Relaxed point defects in Nd2Zr2O7 (Fd-3m)

Each is one defect in a periodic cell, named by the atoms that it adds and removes. Nearby atoms may have rearranged, and its site needn't be the most stable one. Unless it was free, the lattice is the bulk crystal's, which may come from another functional.

O in place of one Zr atom (Nd16O57Zr15, charge -6), loosely relaxed in r2SCAN:
88
Lattice="0 10.7092 0 -10.7092 0 0 0 0 10.7092" pbc="T T T"
O -1.34 3.982 0.86
O -6.725 9.369 0.857
O -4.089 3.537 1.232
O -7.156 6.629 1.245
O -9.393 1.318 1.312
O -6.25 1.314 1.33
O -1.807 1.337 1.335
O -9.396 4.466 1.327
O -4.038 6.671 1.312
O -0.915 6.693 1.306
O -9.377 8.891 1.334
O -4.015 9.803 1.307
O -6.717 3.995 1.839
O -1.337 9.373 1.758
Nd -8.016 0.03 2.688
Zr -5.313 2.729 2.721
Nd -0.002 2.686 2.669
Zr -7.986 5.396 2.724
Nd -5.353 7.949 2.743
Zr -0.044 8.002 2.691
Zr -2.708 10.665 2.695
Nd -2.752 5.377 2.753
O -4.077 1.252 3.564
O -9.466 6.629 3.557
O -4.187 3.899 3.88
O -6.82 6.523 3.887
O -1.334 0.868 3.979
O -6.714 1.829 3.994
O -8.879 3.996 3.995
O -1.286 4.001 3.997
O -1.338 7.12 4.039
O -9.849 9.37 3.983
O -6.716 9.417 3.999
O -3.579 9.378 4.045
O -3.929 6.793 4.061
O -9.381 1.318 4.448
Nd -2.762 2.742 5.338
Zr -0.041 10.669 5.348
Zr -7.982 2.729 5.398
Nd -0.008 5.349 5.362
Zr -2.859 7.849 5.424
Nd -7.972 7.942 5.353
Nd -5.358 10.692 5.359
O -1.379 9.329 6.257
O -6.819 3.894 6.521
O -7.159 1.244 6.626
O -9.47 3.538 6.623
O -1.51 6.653 6.65
O -4.037 1.313 6.672
O -0.912 1.306 6.694
O -9.399 6.672 6.676
O -3.985 6.72 6.719
O -4.056 9.198 6.653
O -9.403 9.802 6.694
O -3.916 4.059 6.774
O -6.648 6.793 6.779
O -1.328 4.051 7.148
O -6.66 9.38 7.142
Zr -2.86 5.424 7.847
Zr -5.282 7.844 7.847
Zr -0.049 2.693 8.003
Nd -5.344 2.76 7.952
Nd -7.953 5.373 7.953
Nd -0.047 7.976 7.974
Zr -8.016 10.664 8.002
Nd -2.729 10.664 7.974
O -9.371 1.338 8.91
O -4.061 6.647 9.201
O -1.383 6.262 9.328
O -4.456 9.325 9.33
O -6.732 0.87 9.378
O -1.337 1.747 9.371
O -9.84 3.978 9.375
O -6.712 4 9.419
O -3.583 4.04 9.367
O -6.67 7.121 9.371
O -8.952 9.372 9.372
O -1.358 9.351 9.356
O -4.013 1.303 9.787
O -9.404 6.694 9.789
Nd -8.04 2.672 10.681
Zr -2.707 2.689 10.659
Nd -5.36 5.346 10.703
Zr -0.042 5.352 10.665
Zr -8.02 8.002 10.666
Nd -2.737 7.969 10.662
Zr -5.357 10.668 10.667
Nd -0.031 10.675 10.687

O in place of one Zr atom (Nd16O57Zr15, charge +3, atomic moments summing to 0.9 μB), loosely relaxed in r2SCAN:
88
Lattice="0 10.7092 0 -10.7092 0 0 0 0 10.7092" pbc="T T T"
Zr -2.672 2.673 0.009
Zr -8.009 8.023 0.03
Zr -5.33 10.65 0.039
Zr -10.689 5.36 0.066
Nd -2.602 8.126 0.113
O -1.3 3.995 0.853
O -6.69 9.374 0.901
O -3.995 6.694 1.194
O -6.223 1.337 1.341
O -1.744 1.343 1.329
O -9.344 8.942 1.34
O -9.344 1.34 1.355
O -3.972 3.6 1.446
O -9.335 4.467 1.378
O -7.084 6.694 1.425
O -0.905 6.693 1.383
O -3.987 9.771 1.363
O -6.664 4.014 1.795
O -1.316 9.364 1.797
Nd -0.026 2.655 2.649
Nd -2.614 5.431 2.63
Zr -2.658 0.01 2.678
Zr -5.396 2.616 2.653
Zr -8.029 5.299 2.676
Zr -10.652 8.036 2.695
Nd -5.26 8.021 2.692
Nd -8.006 10.656 2.654
O -3.953 1.411 3.542
O -9.252 6.723 3.564
O -1.297 0.912 4.01
O -6.688 1.707 4.01
O -1.34 4.008 3.993
O -3.808 6.781 4.039
O -9.765 9.401 4.016
O -6.676 9.354 4.02
O -8.886 4.025 4.058
O -1.167 7.153 4.106
O -3.558 9.475 4.073
O -6.651 6.412 4.315
O -9.37 1.343 4.482
O -4.549 3.876 4.453
Nd -2.507 2.497 5.312
Zr -8.057 2.584 5.308
Nd -10.694 5.374 5.326
Zr -2.733 7.945 5.279
Nd -5.329 10.689 5.347
O -5.781 6.457 5.433
Nd -8.161 8.168 5.37
Zr -0.028 10.651 5.373
O -4.943 4.321 5.724
O -6.168 3.806 6.161
O -1.351 9.351 6.267
O -6.527 6.591 6.624
O -0.869 1.315 6.697
O -7.148 1.365 6.748
O -3.99 1.355 6.705
O -9.248 3.594 6.749
O -1.851 6.646 6.689
O -9.428 6.715 6.717
O -4.048 8.867 6.662
O -9.394 9.81 6.719
O -1.442 3.967 7.086
O -6.711 9.347 7.121
Zr -10.703 2.674 8.034
Nd -0.011 8.097 8.012
Nd -2.634 10.698 8.014
Zr -5.322 8.074 8.06
Zr -8.043 10.689 8.056
Nd -5.387 2.45 8.213
Nd -8.195 5.371 8.176
Zr -2.542 5.42 8.155
O -4.118 6.554 8.733
O -9.366 1.349 8.956
O -3.608 3.947 9.261
O -6.732 3.98 9.342
O -6.718 7.108 9.329
O -6.685 0.852 9.413
O -1.338 1.793 9.357
O -9.858 4.03 9.394
O -1.336 6.307 9.425
O -4.434 9.315 9.385
O -8.93 9.353 9.384
O -1.325 9.402 9.386
O -9.369 6.678 9.842
O -3.999 1.283 9.852
Nd -10.676 0.019 10.704
Nd -8.039 2.658 10.708
Nd -5.352 5.362 10.652

O in place of one Zr atom (Nd16O57Zr15, charge +1, atomic moments summing to 0.8 μB), loosely relaxed in r2SCAN:
88
Lattice="0 10.7092 0 -10.7092 0 0 0 0 10.7092" pbc="T T T"
Zr -5.369 0.064 0.029
Nd -5.336 5.32 0.01
Nd -2.639 8.021 0.048
Nd -10.699 10.675 0.006
O -1.343 4 0.917
O -6.696 9.376 0.872
O -9.38 1.318 1.326
O -1.789 1.326 1.345
O -4.048 3.575 1.257
O -9.359 4.42 1.348
O -0.859 6.684 1.316
O -9.362 8.899 1.345
O -4.014 9.8 1.32
O -6.255 1.354 1.364
O -7.115 6.703 1.38
O -3.998 6.688 1.372
O -1.332 9.345 1.746
O -6.662 4.04 1.842
Nd -5.366 8.155 2.538
Nd -2.661 5.234 2.627
Zr -8.084 5.276 2.626
Nd -8.023 0.052 2.687
Nd -0.006 2.611 2.704
Zr -0.011 8.005 2.678
Zr -2.673 10.681 2.674
Zr -5.288 2.747 2.773
O -4.046 1.239 3.589
O -9.326 6.706 3.597
O -4.153 3.947 3.923
O -1.333 0.889 4.001
O -8.87 4.041 4.049
O -1.26 3.99 4.018
O -1.457 7.103 3.985
O -3.55 9.269 3.974
O -9.84 9.376 4.013
O -6.714 9.39 3.996
O -6.658 1.836 4.051
O -6.608 6.41 4.098
O -9.344 1.355 4.451
O -4.407 6.802 4.607
O -5.583 6.118 5.123
Zr -10.677 0.065 5.341
Nd -2.733 2.68 5.301
Nd -8.171 8.158 5.341
Zr -7.935 2.748 5.42
Nd -10.7 5.319 5.369
Zr -2.617 8.099 5.427
Nd -5.351 10.682 5.36
O -1.318 9.36 6.244
O -6.098 6.802 6.297
O -6.781 3.948 6.555
O -7.121 1.24 6.663
O -4.021 1.305 6.685
O -0.901 1.303 6.713
O -9.453 3.578 6.662
O -3.98 4.232 6.727
O -9.336 6.688 6.708
O -1.778 6.682 6.687
O -3.994 8.989 6.714
O -9.388 9.799 6.694
O -1.39 4.001 7.155
O -6.737 9.267 7.158
Nd -2.659 0.049 8.048
Nd -5.407 2.681 7.977
Zr -0.021 2.653 8.026
Nd -8.082 5.232 8.049
Zr -8.035 10.682 8.035
Zr -2.66 5.388 8.051
Nd -10.663 8.024 8.07
Zr -5.283 8.099 8.089
O -9.366 1.326 8.919
O -4.024 6.681 8.927
O -6.725 7.101 9.249
O -3.553 4.005 9.327
O -6.71 0.889 9.376
O -1.329 1.749 9.38
O -9.793 4 9.365
O -1.338 6.243 9.372
O -8.96 9.345 9.376
O -1.343 9.347 9.369
O -4.47 9.359 9.39
O -6.691 3.992 9.453
O -3.997 1.305 9.804
O -9.392 6.683 9.843
Nd -8.003 2.611 10.704
Zr -2.683 2.654 10.689
Zr -0.008 5.329 10.701
Zr -8.03 8.005 10.696

O in place of one Zr atom (Nd16O57Zr15, charge +5, atomic moments summing to 0.9 μB), loosely relaxed in r2SCAN:
88
Lattice="0 10.7092 0 -10.7092 0 0 0 0 10.7092" pbc="T T T"
Nd -10.699 0.001 0.003
Zr -2.669 2.668 0.013
Zr -8.026 8.029 0.006
Zr -5.346 10.663 0.026
Zr -10.675 5.353 0.052
Nd -2.632 8.094 0.083
O -1.324 4.023 0.899
O -6.694 9.364 0.918
O -9.363 1.334 1.341
O -6.261 1.322 1.337
O -3.999 6.701 1.343
O -9.37 8.898 1.349
O -1.76 1.351 1.353
O -9.353 4.426 1.366
O -7.117 6.692 1.372
O -0.897 6.679 1.357
O -4.008 9.805 1.352
O -3.973 3.594 1.453
O -6.659 4.022 1.82
O -1.336 9.362 1.771
Nd -2.528 5.35 2.536
Zr -5.41 2.581 2.621
Nd -0.03 2.639 2.645
Zr -8.06 5.293 2.645
Nd -5.356 8.158 2.578
Zr -0.002 8.024 2.696
Nd -8.052 10.662 2.654
Zr -2.666 10.7 2.682
O -3.977 1.376 3.596
O -9.341 6.692 3.586
O -1.3 0.869 4.023
O -6.681 1.751 4.022
O -1.33 3.998 4.004
O -1.456 7.113 4.002
O -3.55 9.335 4.014
O -9.802 9.367 4.023
O -6.693 9.411 4.021
O -8.853 4.037 4.067
O -6.641 6.495 4.094
O -4.54 3.955 4.391
O -9.366 1.332 4.454
O -4.427 6.815 4.627
O -5.637 6.185 5.103
Nd -2.458 2.461 5.337
Zr -8.072 2.582 5.296
Nd -10.703 5.367 5.348
Nd -5.339 0.012 5.366
Zr -2.649 8.097 5.444
Nd -8.138 8.169 5.366
Zr -10.686 10.674 5.367
O -4.8 4.025 5.731
O -6.084 3.825 6.12
O -6.139 6.752 6.328
O -1.318 9.347 6.28
O -0.851 1.305 6.706
O -7.12 1.383 6.74
O -3.981 1.384 6.722
O -9.241 3.602 6.744
O -9.366 6.708 6.717
O -1.827 6.655 6.692
O -3.992 9.022 6.727
O -9.373 9.808 6.711
O -1.433 3.972 7.096
O -6.707 9.334 7.145
Zr -10.691 2.677 8.038
Zr -8.032 10.699 8.049
Nd -2.646 0.029 8.069
Nd -10.658 8.087 8.069
Zr -5.282 8.096 8.061
Nd -8.189 5.367 8.204
Zr -2.541 5.421 8.167
Nd -5.367 2.45 8.255
O -4.056 6.619 8.826
O -9.357 1.356 8.945
O -3.599 3.963 9.278
O -6.724 7.119 9.26
O -6.685 0.86 9.409
O -1.327 1.808 9.378
O -9.83 4.032 9.391
O -6.709 3.997 9.361
O -1.315 6.281 9.421
O -4.439 9.325 9.407
O -8.941 9.368 9.382
O -1.335 9.377 9.384
O -9.372 6.684 9.824
O -3.998 1.29 9.865
Nd -8.054 2.648 10.693
Nd -5.359 5.367 10.696

O in place of one Zr atom (Nd16O57Zr15, charge -1, atomic moments summing to 0.9 μB), loosely relaxed in r2SCAN:
88
Lattice="0 10.7092 0 -10.7092 0 0 0 0 10.7092" pbc="T T T"
Nd -0.091 0.009 0.024
Zr -10.648 5.324 0.044
Nd -5.418 5.376 0.042
Nd -2.727 8.039 0.013
O -1.334 3.97 0.888
O -6.726 9.373 0.936
O -4.069 3.598 1.159
O -9.407 1.323 1.316
O -6.26 1.34 1.336
O -1.908 1.271 1.274
O -7.152 6.666 1.268
O -0.88 6.665 1.334
O -4.034 9.788 1.297
O -9.333 4.447 1.363
O -4.025 6.688 1.4
O -9.386 8.919 1.368
O -1.359 9.334 1.723
O -6.639 4.065 1.885
Nd -2.642 5.201 2.569
Nd -5.463 8.065 2.622
Nd -8.061 0.004 2.671
Zr -5.305 2.705 2.703
Nd -10.509 2.765 2.747
Zr -0.031 7.993 2.691
Zr -2.707 10.639 2.658
Zr -7.928 5.433 2.784
O -4.074 1.157 3.598
O -9.452 6.66 3.615
O -4.04 3.806 3.808
O -6.742 6.581 3.899
O -3.587 9.156 3.94
O -1.344 0.876 3.976
O -8.858 4.044 4.041
O -1.233 3.994 3.997
O -1.445 7.108 4.003
O -9.858 9.385 3.989
O -6.72 9.456 4.023
O -6.648 1.879 4.052
O -9.34 1.368 4.439
O -3.992 6.382 4.79
Nd -2.641 2.567 5.199
Zr -10.648 0.044 5.32
Nd -5.414 0.032 5.379
Zr -7.929 2.785 5.43
Nd -0.05 5.385 5.385
Nd -7.955 7.953 5.366
Zr -2.6 8.103 5.43
O -4.759 5.526 5.522
O -1.352 9.415 6.253
O -4.005 4.791 6.394
O -6.745 3.899 6.58
O -7.15 1.268 6.658
O -0.881 1.333 6.665
O -4.021 1.398 6.685
O -9.454 3.613 6.655
O -9.404 6.703 6.7
O -1.694 6.742 6.743
O -4.035 8.936 6.674
O -9.408 9.812 6.714
O -6.496 6.786 6.788
O -1.445 4.004 7.101
O -6.683 9.42 7.163
Nd -2.726 0.015 8.047
Zr -0.032 2.691 7.992
Nd -7.955 5.37 7.952
Zr -5.413 7.981 7.983
Zr -8.068 10.706 8.024
Nd -5.458 2.626 8.059
Zr -2.602 5.428 8.102
Nd -10.65 8.064 8.058
O -9.376 1.376 8.913
O -4.036 6.672 8.939
O -3.581 3.935 9.154
O -1.354 1.725 9.335
O -6.722 0.936 9.366
O -9.86 3.992 9.383
O -1.354 6.245 9.417
O -6.686 7.163 9.42
O -8.97 9.393 9.388
O -4.481 9.363 9.364
O -1.379 9.36 9.364
O -6.717 4.024 9.453
O -4.028 1.297 9.791
O -9.409 6.717 9.809
Zr -2.701 2.658 10.641
Nd -8.071 2.664 10.685
Zr -8.071 8.032 10.705
Zr -5.38 10.705 10.701

O in place of one Zr atom (Nd16O57Zr15, charge -3, atomic moments summing to 0.9 μB), loosely relaxed in r2SCAN:
88
Lattice="0 10.7092 0 -10.7092 0 0 0 0 10.7092" pbc="T T T"
Zr -10.701 5.347 0.007
Zr -5.377 10.703 -0.001
Nd -8.036 2.717 0.051
O -1.335 3.993 0.863
O -6.729 9.389 0.88
O -4.067 3.576 1.236
O -9.382 1.325 1.323
O -1.792 1.34 1.299
O -9.366 4.453 1.341
O -7.14 6.664 1.284
O -4.023 6.688 1.294
O -0.901 6.713 1.3
O -9.373 8.934 1.335
O -4.006 9.806 1.3
O -6.258 1.347 1.352
O -1.341 9.368 1.743
O -6.687 4.026 1.824
Zr -2.681 10.694 2.631
Nd -8.015 0.03 2.691
Nd -10.65 2.717 2.678
Zr -5.303 2.751 2.739
Nd -2.745 5.356 2.737
Nd -5.372 7.939 2.738
Zr -0.001 8.017 2.666
Zr -7.951 5.414 2.758
O -4.044 1.263 3.554
O -9.424 6.666 3.57
O -4.144 3.887 3.909
O -6.779 6.506 3.928
O -1.333 0.922 3.969
O -6.667 1.829 4.042
O -8.892 4.029 4.024
O -1.282 4.003 4
O -1.289 7.126 4.03
O -9.831 9.389 3.979
O -6.694 9.415 4.02
O -3.543 9.431 4.041
O -3.912 6.801 4.15
O -9.357 1.348 4.445
Nd -2.685 2.574 5.192
Nd -7.975 7.938 5.332
Zr -2.751 7.96 5.29
Zr -10.708 10.703 5.332
Zr -7.969 2.752 5.405
Nd -0.028 5.359 5.364
Nd -5.353 10.686 5.357
O -1.368 9.386 6.226
O -4.355 5.52 6.359
O -9.472 3.576 6.642
O -6.799 3.888 6.563
O -7.155 1.264 6.664
O -0.905 1.328 6.671
O -4.027 1.353 6.68
O -4.037 4.239 6.67
O -9.417 6.687 6.682
O -1.727 6.709 6.676
O -4.057 8.878 6.651
O -9.405 9.806 6.701
O -6.563 6.805 6.795
O -1.401 4.03 7.128
O -6.664 9.434 7.177
Nd -2.697 0.004 8.01
Nd -5.514 2.576 8.025
Zr -0.044 2.692 8.004
Nd -7.972 5.361 7.964
Zr -2.706 5.428 8.004
Zr -5.416 7.958 7.958
Nd -0.021 8.038 7.981
Zr -8.077 10.695 8.027
O -9.408 1.342 8.919
O -4.03 6.71 8.988
O -1.378 1.738 9.33
O -3.583 4.029 9.308
O -1.367 6.236 9.34
O -4.486 9.386 9.339
O -6.739 0.927 9.376
O -9.848 3.992 9.373
O -6.711 4.006 9.43
O -6.677 7.123 9.419
O -8.963 9.37 9.368
O -1.358 9.369 9.353
O -4.036 1.326 9.802
O -9.407 6.713 9.804
Nd -0.017 0.002 10.693
Zr -2.703 2.692 10.665
Nd -5.344 5.361 10.684
Zr -8.041 8.017 10.706
Nd -2.729 8.038 10.688

O in place of one Zr atom (Nd16O57Zr15, charge -5, atomic moments summing to 0.9 μB), loosely relaxed in r2SCAN:
88
Lattice="0 10.7092 0 -10.7092 0 0 0 0 10.7092" pbc="T T T"
Nd -5.357 5.348 -0.001
O -1.34 3.983 0.863
O -6.725 9.368 0.862
O -4.082 3.55 1.236
O -7.149 6.631 1.241
O -9.392 1.318 1.314
O -6.246 1.321 1.332
O -1.809 1.337 1.336
O -9.389 4.469 1.329
O -4.033 6.676 1.317
O -0.912 6.696 1.304
O -9.377 8.89 1.331
O -4.014 9.804 1.305
O -6.706 4.005 1.845
O -1.337 9.374 1.755
Nd -8.023 0.031 2.684
Zr -5.315 2.724 2.718
Nd 0 2.68 2.666
Zr -7.989 5.393 2.72
Nd -2.742 5.354 2.731
Nd -5.371 7.963 2.721
Zr -0.044 8.004 2.687
Zr -2.706 10.665 2.689
O -4.075 1.248 3.568
O -9.467 6.632 3.564
O -4.175 3.898 3.888
O -6.817 6.537 3.891
O -1.338 0.872 3.982
O -6.708 1.835 4.001
O -8.871 4.004 4.004
O -1.28 4 4
O -1.356 7.126 4.032
O -9.844 9.369 3.983
O -6.712 9.428 4.001
O -3.576 9.361 4.038
O -3.941 6.778 4.074
O -9.379 1.324 4.449
Nd -2.748 2.718 5.321
Nd -7.996 7.96 5.329
Zr -0.039 10.67 5.347
Zr -7.987 2.724 5.395
Nd -0.005 5.351 5.359
Zr -2.849 7.861 5.421
Nd -5.352 10.698 5.36
O -1.38 9.328 6.245
O -6.816 3.895 6.536
O -7.15 1.243 6.628
O -9.469 3.551 6.627
O -4.029 1.319 6.678
O -0.91 1.304 6.695
O -9.393 6.678 6.68
O -4.008 6.7 6.702
O -1.527 6.661 6.659
O -4.046 9.182 6.663
O -9.404 9.803 6.694
O -3.931 4.073 6.764
O -6.635 6.779 6.764
O -1.349 4.039 7.146
O -6.67 9.359 7.142
Zr -2.846 5.423 7.862
Zr -5.285 7.861 7.863
Nd -5.365 2.73 7.966
Zr -0.047 2.686 8.004
Nd -7.978 5.348 7.967
Nd -0.039 7.985 7.982
Zr -8.021 10.664 8.003
Nd -2.72 10.674 7.984
O -9.369 1.339 8.905
O -4.051 6.657 9.184
O -3.579 4.03 9.349
O -1.384 6.25 9.326
O -6.679 7.123 9.349
O -4.464 9.324 9.329
O -6.728 0.874 9.373
O -1.337 1.748 9.37
O -9.839 3.98 9.373
O -6.71 4 9.429
O -8.956 9.372 9.371
O -1.354 9.354 9.359
O -4.012 1.301 9.792
O -9.406 6.696 9.792
Nd -8.047 2.663 10.684
Zr -2.705 2.685 10.662
Zr -0.041 5.353 10.668
Zr -8.022 8.005 10.664
Nd -2.73 7.978 10.671
Zr -5.358 10.669 10.669
Nd -0.024 10.677 10.696

Nd in place of one O atom (Nd17O55Zr16, charge +1), loosely relaxed in r2SCAN:
88
Lattice="0 10.7092 0 -10.7092 0 0 0 0 10.7092" pbc="T T T"
Nd -2.679 8.137 0.037
O -1.349 4.027 0.84
O -6.665 9.622 1.098
O -3.836 10.048 1.146
O -9.308 1.339 1.337
O -1.608 1.394 1.284
O -3.984 3.779 1.304
O -9.422 4.47 1.288
O -0.931 6.671 1.322
O -7.131 6.729 1.383
O -4.041 6.763 1.363
O -9.289 8.807 1.435
O -6.738 3.968 1.624
O -1.224 9.37 1.717
Zr -2.365 0.058 2.633
Nd -10.691 2.775 2.57
Zr -8.102 5.302 2.627
Nd -2.586 5.377 2.575
Zr -5.28 3.031 2.677
Zr -10.707 7.925 2.665
Nd -5.35 10.685 2.725
Nd -8.443 10.511 2.804
Nd -5.534 7.595 2.857
O -3.78 1.584 3.276
O -9.401 6.603 3.61
O -6.571 1.723 3.829
O -8.844 3.847 3.894
O -3.567 9.526 3.945
O -1.188 0.961 4.009
O -1.309 4.034 3.972
O -6.701 5.991 4.014
O -1.419 7.131 3.992
O -6.784 9.291 4.048
O -4.335 4.116 4.075
O -9.968 9.277 4.097
O -4.13 6.775 4.548
O -9.245 1.169 4.596
Zr -7.988 2.62 5.337
Nd -2.679 2.66 5.266
Zr -2.737 8.099 5.348
Nd -0.133 5.387 5.418
Zr -5.356 5.369 5.51
Nd -8.15 8.013 5.456
Zr -10.692 10.689 5.496
Nd -5.497 10.533 5.729
O -6.665 3.95 6.247
O -1.401 9.395 6.285
O -4.025 1.322 6.593
O -9.363 3.515 6.608
O -7.085 1.265 6.735
O -0.94 1.361 6.692
O -4.018 4.419 6.74
O -9.454 6.657 6.73
O -6.36 6.685 6.726
O -1.858 6.709 6.65
O -4.123 8.912 6.685
O -9.392 9.737 6.784
O -1.323 4.066 7.121
O -6.82 9.27 7.055
Nd -2.634 0.046 7.996
Zr -10.706 2.702 7.985
Nd -5.328 2.707 7.998
Nd -8.038 5.366 8.039
Zr -2.699 5.398 8.041
Nd -0.005 8.038 8.121
Zr -5.484 8.088 8.202
Zr -7.957 10.616 8.22
O -9.39 1.348 8.913
O -4.077 6.667 8.938
O -6.678 4.035 9.318
O -9.797 4.054 9.315
O -1.348 6.314 9.343
O -4.195 9.318 9.301
O -1.352 1.823 9.35
O -3.557 4.017 9.377
O -6.726 6.949 9.41
O -1.334 9.424 9.369
O -6.744 1.14 9.462
O -9.102 9.404 9.46
O -4.019 1.336 9.594
O -9.356 6.753 9.818
Zr -5.377 10.622 10.35
Nd -0.007 0.124 10.597
Nd -8.12 2.767 10.606
Nd -5.307 5.371 10.616
Zr -0.006 5.409 10.63
Zr -2.754 2.64 10.696
Zr -7.896 8.177 10.651

Nd in place of one O atom (Nd17O55Zr16, charge +3), loosely relaxed in r2SCAN:
88
Lattice="0 10.7092 0 -10.7092 0 0 0 0 10.7092" pbc="T T T"
Zr -2.714 2.671 0.008
Zr -8.002 8.078 0.026
Nd -2.703 8.141 0.035
O -1.349 4.033 0.854
O -6.624 9.596 0.959
O -3.816 10.104 1.135
O -9.302 1.336 1.336
O -1.589 1.386 1.29
O -3.988 3.792 1.302
O -9.422 4.452 1.303
O -0.933 6.675 1.321
O -7.162 6.719 1.408
O -4.049 6.772 1.37
O -9.314 8.847 1.436
O -6.751 3.972 1.635
O -1.239 9.359 1.713
Zr -2.377 0.054 2.623
Nd -10.692 2.752 2.596
Zr -5.289 2.996 2.642
Zr -8.109 5.294 2.641
Nd -2.593 5.383 2.592
Zr -0.019 7.931 2.672
Nd -5.371 10.649 2.738
Nd -8.444 10.555 2.827
Nd -5.516 7.586 2.879
O -3.816 1.544 3.277
O -9.362 6.662 3.628
O -6.625 1.715 3.789
O -3.579 9.478 3.911
O -1.241 0.966 4.028
O -8.938 3.93 3.957
O -1.335 4.018 3.971
O -6.702 5.989 4.018
O -1.39 7.106 3.99
O -4.361 4.068 4.07
O -9.979 9.307 4.08
O -6.79 9.294 4.087
O -9.315 1.24 4.533
O -4.095 6.731 4.531
Nd -2.705 2.641 5.243
Zr -8.003 2.648 5.305
Zr -2.695 8.071 5.314
Nd -0.062 5.317 5.381
Nd -8.186 7.972 5.413
Zr -0.02 0.004 5.454
Zr -5.339 5.318 5.463
Nd -5.518 10.501 5.801
O -6.667 3.947 6.249
O -1.391 9.395 6.28
O -4.05 1.303 6.611
O -9.345 3.527 6.64
O -7.164 1.266 6.667
O -0.934 1.355 6.71
O -4.015 4.427 6.743
O -9.448 6.652 6.734
O -6.344 6.696 6.69
O -1.826 6.72 6.664
O -4.097 8.847 6.653
O -9.362 9.76 6.726
O -1.316 4.055 7.084
O -6.702 9.367 7.405
Nd -2.593 0.085 8.003
Nd -5.301 2.75 8.003
Zr -0.02 2.73 7.996
Nd -8.055 5.348 8.034
Zr -2.644 5.36 8.025
Zr -8.11 0.036 8.096
Zr -5.339 7.92 8.07
Nd -0.063 8.004 8.069
O -9.423 1.375 8.936
O -4.013 6.643 8.963
O -9.793 4.067 9.319
O -6.677 4.053 9.328
O -1.316 6.298 9.33
O -4.36 9.316 9.315
O -6.753 1.039 9.422
O -1.35 1.826 9.353
O -3.546 4.015 9.37
O -6.667 7.13 9.438
O -1.335 9.413 9.365
O -8.938 9.428 9.457
O -3.988 1.375 9.598
O -9.346 6.744 9.854
Zr -5.287 0.034 10.391
Nd -10.694 0.08 10.633
Nd -8.119 2.764 10.623
Nd -5.301 5.38 10.635
Zr -0.02 5.389 10.656

Nd in place of one O atom (Nd17O55Zr16, charge +5), loosely relaxed in r2SCAN:
88
Lattice="0 10.7092 0 -10.7092 0 0 0 0 10.7092" pbc="T T T"
Zr -2.737 2.652 0.039
Nd -2.635 8.072 0.048
O -1.391 4.033 0.848
O -6.635 9.651 0.873
O -3.929 10.259 1.057
O -9.262 1.337 1.347
O -1.562 1.377 1.294
O -9.45 4.413 1.289
O -0.903 6.658 1.335
O -4.063 3.768 1.355
O -7.191 6.719 1.409
O -4.052 6.781 1.394
O -9.357 8.9 1.401
O -6.781 3.829 1.537
O -1.32 9.326 1.758
Zr -2.431 0.085 2.594
Nd -10.683 2.73 2.615
Zr -8.095 5.206 2.568
Nd -2.563 5.366 2.609
Zr -0.013 7.919 2.661
Nd -5.456 10.688 2.676
Nd -8.495 10.566 2.828
Zr -5.31 3.235 2.873
Nd -5.517 7.516 2.898
O -3.94 1.608 3.041
O -9.222 6.708 3.59
O -6.628 1.785 3.736
O -6.323 5.362 3.673
O -3.735 9.542 3.852
O -8.964 3.969 3.974
O -1.296 3.998 3.972
O -1.357 7.096 4.003
O -1.334 0.927 4.067
O -10.005 9.317 4.072
O -6.75 9.307 4.076
O -4.122 4.086 4.202
O -9.364 1.278 4.488
O -4.111 6.76 4.553
Zr -8.037 2.677 5.32
Nd -2.616 2.655 5.344
Zr -2.689 8.066 5.32
Nd -0.046 5.291 5.371
Nd -8.314 8.044 5.352
Zr -0.022 0.016 5.466
Zr -5.297 5.318 5.506
Nd -5.513 10.492 5.86
O -6.694 3.991 6.253
O -1.368 9.389 6.298
O -6.38 6.84 6.535
O -4.046 1.289 6.612
O -9.368 3.524 6.642
O -4.128 8.814 6.604
O -7.195 1.263 6.659
O -0.897 1.346 6.734
O -9.466 6.676 6.711
O -1.89 6.718 6.673
O -9.236 9.8 6.68
O -4.051 4.421 6.805
O -1.342 4.04 7.058
Nd -2.554 0.083 8.031
Nd -5.32 2.74 8.046
Zr -0.042 2.739 8.019
Zr -2.655 5.345 8.047
Nd -8.054 5.373 8.006
O -6.335 9.701 8.002
Zr -5.303 7.873 8.055
Nd -0.055 8.004 8.099
Zr -8.097 0.107 8.174
O -9.452 1.388 8.975
O -4.059 6.58 8.964
O -9.811 4.101 9.289
O -6.692 4.089 9.299
O -4.119 9.19 9.269
O -1.396 1.849 9.354
O -3.548 3.983 9.402
O -1.345 6.322 9.35
O -6.699 7.132 9.388
O -8.964 9.412 9.416
O -1.296 9.417 9.394
O -6.776 1.136 9.542
O -4.062 1.321 9.649
O -9.375 6.746 9.863
Zr -5.308 10.503 10.141
Nd -8.172 2.809 10.575
Nd -5.321 5.347 10.649
Nd -10.671 0.056 10.666
Zr -0.045 5.374 10.654
Zr -8.038 8.064 10.706
